Relaxed structures from a DFT study of Al(C2H5)2Cp adsorbed on Al/Co-terminated CoAl(110)

They can include metastable forms and reference structures, such as a clean host or a free molecule. Learned potentials proposed many of the starting structures, and made any amorphous part.

A slab (Al57C9Co56H15), relaxed in rev-vdW-DF2 with the first 56 atoms held:
137
Lattice="13.9062 0 0 -4.6354 11.472 0 0 0 25" pbc="T T F"
Al 0 0 6
Al 6.953 0 6
Co 4.635 0.819 6
Co 11.589 0.819 6
Al 2.318 1.639 6
Al 9.271 1.639 6
Co 0 2.458 6
Co 6.953 2.458 6
Al 4.635 3.278 6
Al 11.589 3.278 6
Co 2.318 4.097 6
Co 9.271 4.097 6
Al 0 4.917 6
Al 6.953 4.917 6
Co -2.318 5.736 6
Co 4.635 5.736 6
Al 2.318 6.555 6
Al 9.271 6.555 6
Co 0 7.375 6
Co 6.953 7.375 6
Al -2.318 8.194 6
Al 4.635 8.194 6
Co 2.318 9.014 6
Co 9.271 9.014 6
Al 0 9.833 6
Al 6.953 9.833 6
Co -2.318 10.653 6
Co 4.635 10.653 6
Al 3.477 0 8.007
Al 10.43 0 8.007
Co 1.159 0.819 8.007
Co 8.112 0.819 8.007
Al 5.794 1.639 8.007
Al 12.747 1.639 8.007
Co 3.477 2.458 8.007
Co 10.43 2.458 8.007
Al 1.159 3.278 8.007
Al 8.112 3.278 8.007
Co -1.159 4.097 8.007
Co 5.794 4.097 8.007
Al 3.477 4.917 8.007
Al 10.43 4.917 8.007
Co 1.159 5.736 8.007
Co 8.112 5.736 8.007
Al -1.159 6.555 8.007
Al 5.794 6.555 8.007
Co 3.477 7.375 8.007
Co 10.43 7.375 8.007
Al 1.159 8.194 8.007
Al 8.112 8.194 8.007
Co -1.159 9.014 8.007
Co 5.794 9.014 8.007
Al -3.477 9.833 8.007
Al 3.477 9.833 8.007
Co 1.159 10.653 8.007
Co 8.112 10.653 8.007
Co 4.641 0.823 10.048
Co 11.594 0.823 9.983
Al 2.323 1.644 10.037
Al 9.275 1.641 10.028
Co 6.958 2.441 10.022
Co -0.004 2.452 9.981
Al 4.621 3.277 10.046
Al 11.588 3.279 10.004
Co 2.321 4.088 9.999
Co 9.271 4.094 9.992
Al -0.012 4.923 10.008
Al 6.957 4.921 9.988
Co 4.637 5.734 9.975
Co 11.583 5.735 9.994
Al 2.316 6.559 9.997
Al 9.269 6.554 10.021
Co -0.009 7.377 9.986
Co 6.96 7.371 9.991
Al -2.322 8.192 10.008
Al 4.644 8.186 9.999
Co 2.305 9.031 10.002
Co 9.274 9.014 9.996
Al 0.002 9.832 10.039
Al 6.961 9.83 10.004
Co -2.317 10.653 9.99
Co 4.633 10.669 10.002
Al 9.27 11.467 10.014
Al 6.959 0 10.052
Co 1.144 0.811 11.931
Co 10.457 2.479 11.931
Co -1.192 4.096 11.935
Co 5.801 4.139 11.926
Co 1.163 5.748 11.924
Co 8.079 5.72 11.937
Co 3.473 7.376 11.911
Co 10.437 7.38 11.938
Co -1.19 8.98 11.941
Co 5.814 9.004 11.915
Co 8.111 10.639 11.941
Al 1.09 3.325 12.027
Al 3.518 9.789 12.039
Co 8.139 0.807 12.062
Al 12.748 1.63 12.13
Al 5.805 1.663 12.102
Co 3.428 2.473 12.119
Al 8.1 3.283 12.097
Al 10.407 4.931 12.132
Al 3.48 4.959 12.068
Al -1.161 6.535 12.136
Al 5.78 6.568 12.146
Al 1.149 8.176 12.075
Al 8.116 8.178 12.137
Al -3.489 9.83 12.141
Co 1.198 10.657 12.079
Al -1.16 11.441 12.06
Al 5.83 11.466 12.065
H 2.094 2.255 13.834
C 2.176 10.491 13.927
C 3.4 11.357 13.925
C 7.602 1.263 14.001
Al 4.95 3.17 14.024
C 1.022 11.358 14.008
C 6.112 1.31 14.268
C 2.986 2.542 14.434
H 2.196 9.52 14.431
H 4.313 11.01 14.418
H 8.239 1.999 14.501
H 0.129 11 14.523
H 2.696 3.526 14.849
H 7.372 5.067 14.993
H 3.007 0.465 15.134
H 5.93 1.57 15.332
H 4.864 5.247 15.474
C 3.039 1.482 15.552
C 5.414 4.296 15.603
C 6.896 4.582 15.862
H 7.462 3.657 16.065
H 2.159 1.585 16.209
H 3.928 1.554 16.198
H 4.962 3.811 16.489
H 7.048 5.243 16.731

A slab (Al57C9Co56H15), relaxed in rev-vdW-DF2 with the first 56 atoms held:
137
Lattice="13.9062 0 0 -4.6354 11.472 0 0 0 25" pbc="T T F"
Al 0 0 6
Al 6.953 0 6
Co 4.635 0.819 6
Co 11.589 0.819 6
Al 2.318 1.639 6
Al 9.271 1.639 6
Co 0 2.458 6
Co 6.953 2.458 6
Al 4.635 3.278 6
Al 11.589 3.278 6
Co 2.318 4.097 6
Co 9.271 4.097 6
Al 0 4.917 6
Al 6.953 4.917 6
Co -2.318 5.736 6
Co 4.635 5.736 6
Al 2.318 6.555 6
Al 9.271 6.555 6
Co 0 7.375 6
Co 6.953 7.375 6
Al -2.318 8.194 6
Al 4.635 8.194 6
Co 2.318 9.014 6
Co 9.271 9.014 6
Al 0 9.833 6
Al 6.953 9.833 6
Co -2.318 10.653 6
Co 4.635 10.653 6
Al 3.477 0 8.007
Al 10.43 0 8.007
Co 1.159 0.819 8.007
Co 8.112 0.819 8.007
Al 5.794 1.639 8.007
Al 12.747 1.639 8.007
Co 3.477 2.458 8.007
Co 10.43 2.458 8.007
Al 1.159 3.278 8.007
Al 8.112 3.278 8.007
Co -1.159 4.097 8.007
Co 5.794 4.097 8.007
Al 3.477 4.917 8.007
Al 10.43 4.917 8.007
Co 1.159 5.736 8.007
Co 8.112 5.736 8.007
Al -1.159 6.555 8.007
Al 5.794 6.555 8.007
Co 3.477 7.375 8.007
Co 10.43 7.375 8.007
Al 1.159 8.194 8.007
Al 8.112 8.194 8.007
Co -1.159 9.014 8.007
Co 5.794 9.014 8.007
Al -3.477 9.833 8.007
Al 3.477 9.833 8.007
Co 1.159 10.653 8.007
Co 8.112 10.653 8.007
Al 0.008 0.002 10.001
Co 4.639 0.817 9.993
Co 11.582 0.839 10.006
Al 2.322 1.64 10.022
Al 9.272 1.633 10.05
Co 6.966 2.449 10.019
Co 0.005 2.465 9.988
Al 4.628 3.274 9.986
Al 11.594 3.276 10.035
Co 2.319 4.095 9.995
Co 9.265 4.093 10.035
Al 0.005 4.92 10.008
Al 6.958 4.932 10.044
Co -2.317 5.736 9.987
Co 4.629 5.735 9.982
Al 2.314 6.554 10.012
Al 9.264 6.552 10.039
Co -0.003 7.375 9.992
Co 6.963 7.359 9.997
Al -2.313 8.196 10.018
Al 4.627 8.191 9.997
Co 2.306 9.014 9.983
Co 9.282 9.009 9.982
Al -0.006 9.831 10.009
Al 6.958 9.832 9.996
Co -2.317 10.656 9.994
Co 4.621 10.665 10.003
Al 2.315 11.47 10.034
Co 1.153 0.813 11.937
Co 3.509 2.482 11.936
Co -1.114 4.116 11.939
Co 5.751 4.102 11.919
Co 1.157 5.731 11.936
Co 3.463 7.381 11.931
Co 10.444 7.378 11.937
Co -1.154 9.024 11.945
Co 5.78 9.001 11.903
Co 1.128 10.631 11.935
Co 8.136 10.665 11.915
Al 10.459 4.902 12.031
Al 8.096 8.25 12.049
Al 5.831 11.421 12.042
Al 3.47 0.016 12.129
Co 8.13 0.8 12.072
Al 5.799 1.65 12.101
Al 12.773 1.648 12.078
Co 10.413 2.438 12.075
Al 1.187 3.272 12.134
Al 8.095 3.282 12.076
Al -1.149 6.57 12.136
Al 5.752 6.565 12.073
Al 1.151 8.181 12.135
Al -3.467 9.834 12.135
Al 3.462 9.804 12.07
Al 3.468 4.934 12.153
Co 8.112 5.818 12.166
C 9.058 0.624 13.934
C 10.266 1.512 13.937
C 7.884 1.467 14.007
C 9.805 2.882 14.002
Al 6.941 4.574 13.971
H 9.578 6.411 14.162
C 8.31 2.896 14.275
C 8.502 6.177 14.266
H 11.18 1.188 14.442
H 4.463 11.12 14.428
H 6.988 1.096 14.514
H 10.423 3.631 14.508
H 8.082 8.316 14.545
H 8.585 5.326 14.991
H 6.738 7.286 15.033
C 7.837 7.346 15.013
H 8.144 3.129 15.348
H 5.154 3.783 15.525
H 5.15 5.532 15.522
C 5.823 4.66 15.612
H 8.196 7.404 16.055
C 6.517 4.659 16.98
H 7.148 3.766 17.125
H 7.165 5.538 17.117
H 5.791 4.664 17.809

A slab (Al57C9Co56H15), relaxed in rev-vdW-DF2 with the first 56 atoms held:
137
Lattice="13.9062 0 0 -4.6354 11.472 0 0 0 25" pbc="T T F"
Al 0 0 6
Al 6.953 0 6
Co 4.635 0.819 6
Co 11.589 0.819 6
Al 2.318 1.639 6
Al 9.271 1.639 6
Co 0 2.458 6
Co 6.953 2.458 6
Al 4.635 3.278 6
Al 11.589 3.278 6
Co 2.318 4.097 6
Co 9.271 4.097 6
Al 0 4.917 6
Al 6.953 4.917 6
Co -2.318 5.736 6
Co 4.635 5.736 6
Al 2.318 6.555 6
Al 9.271 6.555 6
Co 0 7.375 6
Co 6.953 7.375 6
Al -2.318 8.194 6
Al 4.635 8.194 6
Co 2.318 9.014 6
Co 9.271 9.014 6
Al 0 9.833 6
Al 6.953 9.833 6
Co -2.318 10.653 6
Co 4.635 10.653 6
Al 3.477 0 8.007
Al 10.43 0 8.007
Co 1.159 0.819 8.007
Co 8.112 0.819 8.007
Al 5.794 1.639 8.007
Al 12.747 1.639 8.007
Co 3.477 2.458 8.007
Co 10.43 2.458 8.007
Al 1.159 3.278 8.007
Al 8.112 3.278 8.007
Co -1.159 4.097 8.007
Co 5.794 4.097 8.007
Al 3.477 4.917 8.007
Al 10.43 4.917 8.007
Co 1.159 5.736 8.007
Co 8.112 5.736 8.007
Al -1.159 6.555 8.007
Al 5.794 6.555 8.007
Co 3.477 7.375 8.007
Co 10.43 7.375 8.007
Al 1.159 8.194 8.007
Al 8.112 8.194 8.007
Co -1.159 9.014 8.007
Co 5.794 9.014 8.007
Al -3.477 9.833 8.007
Al 3.477 9.833 8.007
Co 1.159 10.653 8.007
Co 8.112 10.653 8.007
Al 0.001 0.001 10.02
Co 4.633 0.821 9.975
Co 11.594 0.821 9.994
Al 2.314 1.635 9.988
Al 9.282 1.633 10.008
Co 0 2.462 9.992
Co 6.95 2.468 10
Al 4.649 3.278 10.047
Al 11.589 3.277 10.004
Co 2.313 4.113 10.024
Co 9.275 4.104 9.981
Al -0.004 4.915 10.029
Al 6.948 4.911 10.038
Co 4.63 5.732 10.048
Co 11.583 5.732 9.983
Al 9.272 6.56 10.014
Co 0.002 7.359 10.002
Co 6.952 7.374 9.99
Al -2.326 8.197 10.004
Al 4.634 8.196 10.039
Co 2.33 8.996 10.002
Co 9.267 9.014 9.995
Al -0.009 9.841 9.998
Al 6.957 9.835 10.007
Co -2.325 10.656 9.99
Co 4.644 10.65 9.986
Al 2.32 11.469 9.997
Al 2.311 6.555 10.053
Co 1.189 0.834 11.934
Co 8.107 0.808 11.924
Co 3.47 2.417 11.93
Co 10.463 2.459 11.935
Co -1.186 4.077 11.931
Co 8.127 5.744 11.931
Co 10.43 7.388 11.941
Co -1.179 9.023 11.915
Co 5.826 9.047 11.941
Co 8.104 10.648 11.937
Co 1.162 10.652 11.91
Al 8.182 3.232 12.028
Al 1.117 8.238 12.038
Al 10.431 0.02 12.136
Al 5.79 1.597 12.068
Al 12.769 1.625 12.132
Al 1.17 3.271 12.1
Co 5.843 4.082 12.12
Al 3.467 4.894 12.104
Al 10.429 4.925 12.13
Co 1.132 5.748 12.065
Al -1.194 6.561 12.066
Al 5.795 6.587 12.06
Co 3.437 7.373 12.076
Al 8.124 8.198 12.141
Al -3.481 9.849 12.137
Al 3.486 9.853 12.075
Al -1.148 11.461 12.14
H 7.156 4.283 13.828
C 1.237 6.673 13.927
C 2.46 7.541 13.925
Al 4.312 3.383 14.031
C 1.673 5.296 14.006
C 3.616 6.676 14.004
C 3.164 5.252 14.266
C 6.271 4 14.444
H 0.324 7.02 14.421
H 2.438 8.513 14.429
H 1.04 4.559 14.51
H 4.509 7.035 14.52
H 6.567 3.017 14.857
H 4.107 0.264 14.977
H 6.258 6.08 15.136
H 3.351 4.996 15.33
H 2.662 2.235 15.615
C 3.763 2.328 15.632
C 6.235 5.065 15.558
C 4.401 0.945 15.793
H 5.503 0.991 15.782
H 5.355 4.994 16.216
H 7.125 4.967 16.202
H 4.004 2.951 16.516
H 4.107 0.458 16.738

A slab (Al57C9Co56H15), relaxed in rev-vdW-DF2 with the first 56 atoms held:
137
Lattice="13.9062 0 0 -4.6354 11.472 0 0 0 25" pbc="T T F"
Al 0 0 6
Al 6.953 0 6
Co 4.635 0.819 6
Co 11.589 0.819 6
Al 2.318 1.639 6
Al 9.271 1.639 6
Co 0 2.458 6
Co 6.953 2.458 6
Al 4.635 3.278 6
Al 11.589 3.278 6
Co 2.318 4.097 6
Co 9.271 4.097 6
Al 0 4.917 6
Al 6.953 4.917 6
Co -2.318 5.736 6
Co 4.635 5.736 6
Al 2.318 6.555 6
Al 9.271 6.555 6
Co 0 7.375 6
Co 6.953 7.375 6
Al -2.318 8.194 6
Al 4.635 8.194 6
Co 2.318 9.014 6
Co 9.271 9.014 6
Al 0 9.833 6
Al 6.953 9.833 6
Co -2.318 10.653 6
Co 4.635 10.653 6
Al 3.477 0 8.007
Al 10.43 0 8.007
Co 1.159 0.819 8.007
Co 8.112 0.819 8.007
Al 5.794 1.639 8.007
Al 12.747 1.639 8.007
Co 3.477 2.458 8.007
Co 10.43 2.458 8.007
Al 1.159 3.278 8.007
Al 8.112 3.278 8.007
Co -1.159 4.097 8.007
Co 5.794 4.097 8.007
Al 3.477 4.917 8.007
Al 10.43 4.917 8.007
Co 1.159 5.736 8.007
Co 8.112 5.736 8.007
Al -1.159 6.555 8.007
Al 5.794 6.555 8.007
Co 3.477 7.375 8.007
Co 10.43 7.375 8.007
Al 1.159 8.194 8.007
Al 8.112 8.194 8.007
Co -1.159 9.014 8.007
Co 5.794 9.014 8.007
Al -3.477 9.833 8.007
Al 3.477 9.833 8.007
Co 1.159 10.653 8.007
Co 8.112 10.653 8.007
Al 0.008 0.002 10.001
Co 4.639 0.817 9.993
Co 11.582 0.839 10.006
Al 2.322 1.64 10.022
Al 9.272 1.633 10.05
Co 6.966 2.449 10.019
Co 0.005 2.465 9.988
Al 4.628 3.274 9.987
Al 11.594 3.276 10.035
Co 2.319 4.096 9.995
Co 9.265 4.093 10.034
Al 0.005 4.92 10.007
Al 6.958 4.932 10.044
Co -2.317 5.736 9.987
Co 4.63 5.735 9.982
Al 2.314 6.554 10.013
Al 9.264 6.552 10.039
Co -0.003 7.375 9.992
Co 6.963 7.359 9.997
Al -2.313 8.196 10.018
Al 4.627 8.191 9.997
Co 2.306 9.014 9.983
Co 9.282 9.01 9.982
Al -0.006 9.831 10.009
Al 6.958 9.832 9.996
Co -2.317 10.656 9.994
Co 4.621 10.665 10.004
Al 2.315 11.471 10.034
Co 1.153 0.813 11.937
Co 3.509 2.482 11.936
Co -1.114 4.116 11.939
Co 5.752 4.103 11.92
Co 1.157 5.731 11.936
Co 3.463 7.381 11.931
Co 10.444 7.378 11.936
Co -1.154 9.024 11.945
Co 5.78 9.001 11.903
Co 1.128 10.631 11.935
Co 8.136 10.666 11.915
Al 10.459 4.901 12.03
Al 8.096 8.251 12.049
Al 5.831 11.421 12.042
Al 3.47 0.016 12.129
Co 8.129 0.8 12.071
Al 12.773 1.648 12.078
Al 5.799 1.65 12.101
Co 10.412 2.438 12.076
Al 1.188 3.272 12.134
Al 8.094 3.283 12.076
Al -1.149 6.57 12.136
Al 5.753 6.566 12.073
Al 1.152 8.181 12.135
Al -3.467 9.834 12.135
Al 3.462 9.804 12.07
Al 3.468 4.934 12.153
Co 8.114 5.82 12.166
C 9.055 0.624 13.934
C 10.263 1.511 13.937
C 7.882 1.469 14.007
C 9.805 2.882 14.003
Al 6.944 4.58 13.97
H 9.591 6.407 14.158
C 8.31 2.898 14.275
C 8.514 6.179 14.261
H 11.178 1.186 14.442
H 4.459 11.121 14.429
H 6.985 1.099 14.513
H 10.424 3.629 14.508
H 8.116 8.321 14.546
H 8.592 5.327 14.986
H 6.758 7.304 15.024
C 7.858 7.353 15.01
H 8.144 3.131 15.348
H 5.148 3.816 15.529
H 5.172 5.565 15.524
C 5.83 4.683 15.613
H 8.212 7.402 16.054
C 6.528 4.673 16.979
H 7.141 3.767 17.125
H 7.194 5.539 17.113
H 5.804 4.694 17.811
